Relaxed point defects in Te4PMg2LiAl2 (P21)

Each is one defect in a periodic cell, named by the atoms that it adds and removes. Nearby atoms may have rearranged, and its site needn't be the most stable one. Unless it was free, the lattice is the bulk crystal's, which may come from another functional.

One Mg vacancy (Al12Li6Mg11P6Te24, net moment 2 μB), relaxed in r2SCAN:
59
Lattice="-2.5006 -6.9653 7.1993 -14.0848 -13.9305 7.1972 -2.5006 -27.861 7.1993" pbc="T T T"
Te -2.937 -3.414 1.822
Te -4.01 -6.876 3.931
Al -4.094 -11.17 4.057
P -6.282 -10.368 4.435
Al -6.416 -7.952 4.362
Te -2.318 -17.492 5.842
Mg -2.164 -21.875 5.935
Mg -2.096 -14.74 5.878
Te -2.344 -10.425 5.882
Mg -2.137 -7.631 5.889
Mg -7.011 -18.23 6.781
Te -6.968 -14.024 6.814
Mg -6.985 -11.206 6.782
Te -9.606 -17.521 7.579
Mg -9.571 -14.701 7.628
Mg -14.446 -18.206 8.497
Li -5.282 -14.738 8.835
Li -5.284 -28.527 8.858
Te -5.6 -24.356 8.949
Li -5.216 -21.633 8.883
Te -5.463 -17.441 8.99
P -10.297 -27.809 9.959
Al -10.158 -25.392 10.021
P -10.288 -20.808 9.955
Al -10.163 -18.384 10.002
P -10.292 -13.843 9.95
Al -12.458 -28.725 10.329
Al -12.47 -21.622 10.344
Te -12.567 -24.291 10.408
Te -12.594 -17.299 10.404
Te -6.495 -27.808 11.222
Te -6.497 -20.81 11.202
Al -6.573 -32.059 11.279
Al -6.622 -25.143 11.263
P -8.782 -31.271 11.599
Al -8.926 -28.869 11.584
Al -8.927 -21.873 11.602
P -8.798 -24.304 11.656
Te -13.652 -34.9 12.62
Te -13.567 -27.905 12.585
Te -13.585 -20.848 12.589
Li -13.755 -32.169 12.679
Li -13.796 -25.176 12.731
Li -13.925 -18.114 12.788
Te -5.071 -31.578 13.338
Mg -9.514 -32.199 13.863
Te -9.481 -34.973 13.988
Te -9.462 -28.017 14.025
Te -12.093 -38.441 14.766
Mg -12.075 -35.649 14.835
Te -12.071 -31.476 14.807
Mg -12.067 -28.663 14.841
Te -16.705 -41.608 15.733
Te -16.696 -34.891 15.725
Mg -16.926 -32.146 15.687
Te -16.728 -27.927 15.707
Al -12.693 -39.276 17.191
Al -14.982 -42.48 17.544
Te -15.132 -38.334 17.508
